Relaxed surfaces of YLaO3 (Ibca)

Miller indices refer to the conventional cell with roughly a = 11.0 Å, b = 11.0 Å, c = 11.0 Å. A slab's termination, or an adsorbate's site, needn't be the most stable one. Unless it was free, the lattice is the bulk crystal's, which may come from another functional.

A (111) slab (32 La, 96 O and 32 Y atoms), relaxed in r2SCAN:
160
Lattice="15.4922 0 0 7.7398 13.5293 0 0 0 27.4719" pbc="T T F"
O 15.486 2.258 7.981
O 21.385 12.71 8.025
O 9.624 12.733 8.067
O 11.76 2.415 8.204
O 3.989 2.155 8.434
O 7.582 9.125 8.367
O 7.586 2.368 8.498
O 9.772 5.702 8.481
O 13.375 5.677 8.505
O 5.997 6.09 8.509
O 19.608 9.051 8.523
O 13.44 12.978 8.622
La 9.727 3.298 8.734
Y 15.499 0.188 8.816
La 1.927 3.197 8.791
La 5.657 3.7 8.761
La 9.41 10.549 8.811
Y 12.005 0.321 8.939
Y 8.02 7.066 8.889
La 13.75 3.415 8.982
La 21.326 10.594 9.02
Y 4.015 6.947 9.101
Y 3.612 0.076 9.169
Y 7.67 0.252 9.196
Y 11.616 6.809 9.171
La 17.707 10.141 9.181
La 13.549 10.755 9.214
Y 15.131 6.705 9.396
O 17.149 7.741 9.394
O 13.484 8.315 9.502
O 15.788 11.532 9.497
O 9.829 0.923 9.684
O 3.599 4.793 9.694
O 10.004 8.303 9.677
O 15.806 4.634 9.903
O 11.388 11.275 9.919
O 19.261 11.809 9.869
O 1.723 1.271 10.044
O 13.656 1.143 10.057
O 7.828 11.642 10.107
O 7.717 6.764 11.048
O 6.008 3.69 11.076
O 9.637 3.742 11.084
O 11.727 6.555 11.343
O 4.105 7.132 11.251
O 7.459 0.203 11.373
O 4.157 0.15 11.467
O 13.389 3.925 11.531
O 17.507 10.135 11.514
O 21.121 10.147 11.491
O 13.754 10.685 11.548
O 15.199 6.885 11.588
Y 4.143 4.859 11.912
Y 15.814 11.618 11.941
La 9.491 1.462 11.986
La 9.702 7.84 11.986
La 17.408 7.771 11.96
La 13.33 8.323 11.983
Y 7.761 4.717 12.134
Y 11.582 11.534 12.141
Y 19.419 11.46 12.122
Y 15.472 4.654 12.156
La 2.148 1.205 12.331
La 13.593 1.639 12.345
La 6.049 8.017 12.333
Y 7.47 11.339 12.312
La 5.776 1.656 12.358
Y 11.381 4.524 12.361
O 9.507 12.345 12.657
O 21.215 12.761 12.676
O 15.747 2.534 12.792
O 17.603 5.516 12.777
O 17.643 12.765 12.77
O 11.357 9.319 12.902
O 3.819 2.91 13.022
O 8.042 9.217 12.993
O 11.39 2.295 13.072
O 5.894 5.674 13.179
O 9.493 5.734 13.18
O 7.801 2.727 13.318
O 15.456 11.251 14.154
O 13.764 8.244 14.292
O 17.363 8.304 14.292
O 19.439 11.068 14.45
O 11.867 11.683 14.4
O 15.216 4.761 14.479
O 11.9 4.659 14.57
O 5.614 1.213 14.702
O 5.654 8.462 14.694
O 7.511 11.444 14.68
O 2.042 1.217 14.796
O 13.75 1.633 14.815
La 17.208 5.961 15.139
Y 11.876 9.454 15.111
La 9.665 12.339 15.127
La 17.481 12.322 15.114
La 21.109 12.773 15.141
Y 15.787 2.639 15.16
Y 11.675 2.444 15.331
Y 7.785 9.324 15.316
Y 15.496 9.261 15.338
Y 3.839 2.518 15.35
Y 7.444 2.36 15.531
La 9.927 5.655 15.489
La 13.555 6.138 15.486
La 5.849 6.207 15.512
La 13.766 12.516 15.486
Y 19.115 9.119 15.56
O 9.503 3.293 15.924
O 8.059 7.093 15.884
O 9.868 10.053 15.941
O 11.36 0.299 16.005
O 5.75 3.843 15.958
O 17.628 3.831 15.981
O 8.058 0.246 16.099
O 11.53 7.423 16.129
O 19.153 6.846 16.22
O 15.54 7.214 16.424
O 13.62 10.236 16.388
O 17.249 10.288 16.395
O 15.43 2.336 17.365
O 21.534 12.707 17.427
O 9.602 12.835 17.414
O 3.996 2.169 17.603
O 11.87 2.703 17.553
O 7.451 9.345 17.569
O 13.253 5.675 17.795
O 19.658 9.186 17.778
O 13.428 13.055 17.788
O 7.469 2.446 17.975
O 9.773 5.663 17.97
O 6.108 6.237 18.078
Y 8.127 7.273 18.076
Y 7.848 0.197 18.276
Y 11.905 0.373 18.303
La 9.708 3.223 18.258
La 5.55 3.837 18.291
Y 11.641 7.169 18.301
Y 19.242 7.031 18.371
Y 3.512 0.128 18.533
La 17.424 3.384 18.452
La 9.507 10.563 18.49
Y 15.238 6.912 18.583
Y 15.511 0.26 18.656
La 13.847 3.429 18.661
La 17.601 10.278 18.711
La 13.53 10.68 18.738
La 21.33 10.781 18.681
O 9.817 1 18.85
O 3.649 4.928 18.949
O 17.26 7.888 18.963
O 9.882 8.301 18.967
O 13.485 8.276 18.991
O 15.671 11.61 18.974
O 19.268 11.823 19.038
O 15.675 4.853 19.105
O 11.498 11.563 19.268
O 13.633 1.245 19.405
O 1.872 1.268 19.447
O 7.771 11.72 19.491

A (011) slab (16 La, 48 O and 16 Y atoms), relaxed in r2SCAN with the first 33 atoms held:
80
Lattice="9.5269 0 0 -3.2339 8.9612 0 0 0 29.9181" pbc="T T F"
Y 1.458 2.322 12.102
O 6.858 6.508 12.078
Y 4.604 6.802 12.102
O 2.351 7.096 12.126
O 8.671 2.091 12.271
La -1.553 4.436 12.324
O 2.096 0.103 12.486
La 1.625 5.549 13.8
O 4.068 5.409 13.904
O 5.321 8.154 13.86
O 5.255 0.944 13.987
Y 4.389 3.145 14.051
O 2.024 3.213 14.115
Y -1.992 7.625 14.051
O 6.627 3.612 14.198
O -0.743 5.722 14.242
La 7.589 1.361 14.302
O -0.928 8.917 15.616
O 1.943 6.815 15.831
La 4.386 6.955 15.778
Y 4.609 0.108 16
O -0.73 2.569 15.976
Y 7.756 4.589 16
O 6.715 6.609 16.024
La 1.599 2.222 16.222
O 4.041 2.363 16.169
O 6.913 0.26 16.384
La -1.604 7.817 17.698
O 6.728 3.455 17.758
O -0.642 5.566 17.802
Y 7.976 1.552 17.949
Y 1.596 6.033 17.949
O 3.961 5.965 17.885
O 5.582 4.471 7.962
O 8.41 2.275 8.102
La 1.158 2.515 8.062
O 2.587 7.129 8.233
O 3.421 1.76 8.289
Y 7.747 4.482 8.406
La 4.84 6.606 8.414
Y 1.443 8.914 8.499
O -2.27 6.638 8.59
O 0.578 4.58 8.667
La 4.733 3.235 9.743
O 5.765 0.994 10.018
O 0.428 7.824 10.014
O 0.85 1.489 10.062
Y 1.689 5.938 10.076
Y 8.029 1.468 10.154
O 7.1 3.619 10.273
O 3.912 5.453 10.269
O 5.131 8.181 10.307
La -1.973 8.045 10.379
O 0.828 4.533 11.72
O 3.767 2.551 11.922
La 4.436 0.198 11.955
O 1.931 3.791 18.039
O 0.758 8.258 18.042
O 0.642 1.024 18.097
La 4.357 3.655 18.112
O 7.194 0.085 19.59
O 6.795 7.015 19.64
La 7.534 4.684 19.698
O 3.619 2.114 19.816
Y 1.334 2.375 19.914
O -0.892 2.643 19.916
Y 4.514 6.849 19.956
O 2.197 6.578 20.126
La 4.768 0.025 20.2
O 5.134 4.647 20.311
O 0.839 0.825 21.355
La 8.017 1.028 21.589
Y 4.219 3.201 21.561
O 2.093 3.779 21.614
Y -2.081 7.67 21.612
O -1.139 5.517 21.723
O 0.168 7.959 21.74
O 5.708 1.664 21.817
O 5.195 7.707 21.914
La 1.036 5.831 22.003

A (110) slab (16 La, 48 O and 16 Y atoms), relaxed in r2SCAN with the first 34 atoms held:
80
Lattice="9.5269 0 0 -3.0694 9.0189 0 0 0 29.7008" pbc="T T F"
O -0.416 2.468 11.916
Y 4.753 0.007 11.977
Y 7.982 4.517 11.977
O 6.853 6.566 12.039
Y 1.822 2.106 12.246
O 4.187 2.195 12.219
O 7.066 0.037 12.262
O 6.941 3.48 13.711
O 4.294 5.916 13.74
La -1.327 7.771 13.693
O -0.517 5.467 13.841
La 8.149 1.426 13.914
La 1.851 5.936 13.914
O 2.17 3.543 13.987
O 0.956 0.944 14.116
La 4.612 3.519 14.135
O 1.045 8.243 14.088
Y 7.761 4.675 15.582
O 7.084 6.942 15.609
O 4.113 8.973 15.566
O 3.905 1.855 15.789
Y 1.602 2.264 15.85
O -0.702 2.672 15.912
Y 4.83 6.773 15.85
O 5.547 4.574 16.135
O 2.577 6.605 16.092
Y 1.899 8.872 16.119
La 8.118 1.009 17.566
O 2.248 3.584 17.584
O -0.911 5.304 17.613
O 1.034 0.985 17.714
La 4.581 3.102 17.787
La -1.717 7.611 17.787
O 0.651 8.08 17.86
O 3.919 2.368 7.936
O 0.893 4.387 7.906
Y 4.462 0.255 8.085
O 6.883 6.009 8.119
O 2.711 7.404 8.086
Y 1.63 2.344 8.297
Y 4.851 6.751 8.323
O -0.58 2.113 8.45
O 2.396 0.066 8.452
Y -1.236 4.324 8.496
La 1.818 5.649 9.596
O 5.494 8.06 9.843
O 5.359 0.808 9.934
La -1.705 7.59 9.922
La 4.611 3.147 10.035
O 4.229 5.535 9.96
La 7.797 1.278 10.232
O 2.166 3.177 10.238
O 6.971 3.54 10.188
O -0.495 5.544 10.198
O 2.24 6.836 11.704
O -0.652 8.981 11.657
Y 4.599 6.943 11.766
O 5.778 1.056 17.943
La 1.449 5.788 17.994
O 5.355 7.601 17.963
Y 1.42 2.413 19.442
O 8.601 2.363 19.458
O 5.703 4.453 19.483
O 2.763 6.97 19.711
Y 4.732 0.067 19.758
O 3.638 2.106 19.803
Y 7.986 4.519 19.758
Y 5.03 6.632 20.041
O -2.085 6.717 20.007
O 0.82 4.577 20.112
O 5.986 1.115 21.208
O 1.076 1.214 21.304
La 5.074 3.292 21.417
O 0.564 7.887 21.363
O 5.529 8.159 21.519
La 8.183 1.473 21.582
La 1.876 6.002 21.577
O 7.353 3.705 21.742
O 4.001 5.347 21.705
La -1.703 8.094 21.779

A (101) slab (16 La, 48 O and 16 Y atoms), relaxed in r2SCAN with the first 32 atoms held:
80
Lattice="9.5269 0 0 3.2236 8.9649 0 0 0 29.8692" pbc="T T F"
La 1.588 0.735 11.986
La 7.964 5.217 11.986
O 10.406 5.333 12.082
O 5.635 5.603 12.166
O 3.465 7.664 12.195
Y 4.814 3.385 12.256
O 10.433 8.806 13.613
La 4.766 0.002 13.683
O 9.999 1.973 13.667
O 3.566 4.491 13.817
Y 7.745 2.097 13.935
Y 4.594 6.579 13.935
O 5.622 8.668 14.052
O 5.492 2.221 14.202
La 10.725 4.192 14.186
O 8.281 4.352 14.256
Y 1.15 0.808 15.613
O 5.723 5.494 15.674
O 3.553 7.555 15.703
O 8.308 7.825 15.787
La 4.376 3.458 15.883
La 10.751 7.941 15.883
O 8.463 1.235 15.978
O 2.004 2.88 16.091
O 10.326 5.619 16.062
Y 7.961 5.597 16.153
O 2.213 0.085 17.509
O 5.163 1.989 17.564
La 4.761 6.697 17.58
O 8.579 4.048 17.713
Y 10.892 4.309 17.831
Y 7.74 8.791 17.831
O 6.832 3.281 7.971
O 9.149 0.62 8.132
O 2.028 3.467 8.059
La 4.418 3.524 8.137
Y 7.539 5.376 8.102
La 10.758 7.955 8.141
O 8.519 7.352 8.294
O 3.977 1.346 8.44
O 5.504 5.724 8.381
Y 1.705 1.305 8.522
La 7.984 2.227 9.665
O 11.577 6.556 9.699
O 8.675 4.615 9.76
Y 7.789 8.844 9.948
O 6.9 0.091 10.045
Y 10.993 4.379 10.019
O 5.532 8.596 9.955
O 0.825 2.238 10.314
La 4.417 6.502 10.288
O 3.751 4.123 10.358
Y 10.731 7.562 11.724
O 3.947 1.319 11.796
O 7.047 2.922 11.845
O 8.412 7.542 11.794
O 3.667 4.584 17.913
La 7.478 1.932 18.005
O 7.107 6.609 18.114
O 10.017 8.534 18.149
Y 4.27 3.076 19.503
O 1.973 3.044 19.598
O 3.717 7.455 19.603
O 10.26 5.716 19.654
La 1.475 0.752 19.755
O 3.943 0.79 19.897
O 8.624 1.049 19.931
La 7.911 5.163 19.889
O 6.529 3.132 19.962
Y 11.017 7.828 20.166
O 4.019 4.442 21.216
O 6.772 6.584 21.35
Y 7.576 2.045 21.464
La 1.631 4.514 21.494
Y 4.433 6.636 21.484
O 6.501 0.098 21.612
O 8.908 3.731 21.675
O 11.822 6.659 21.917
La 7.419 8.638 21.884
O 5.117 8.804 21.859
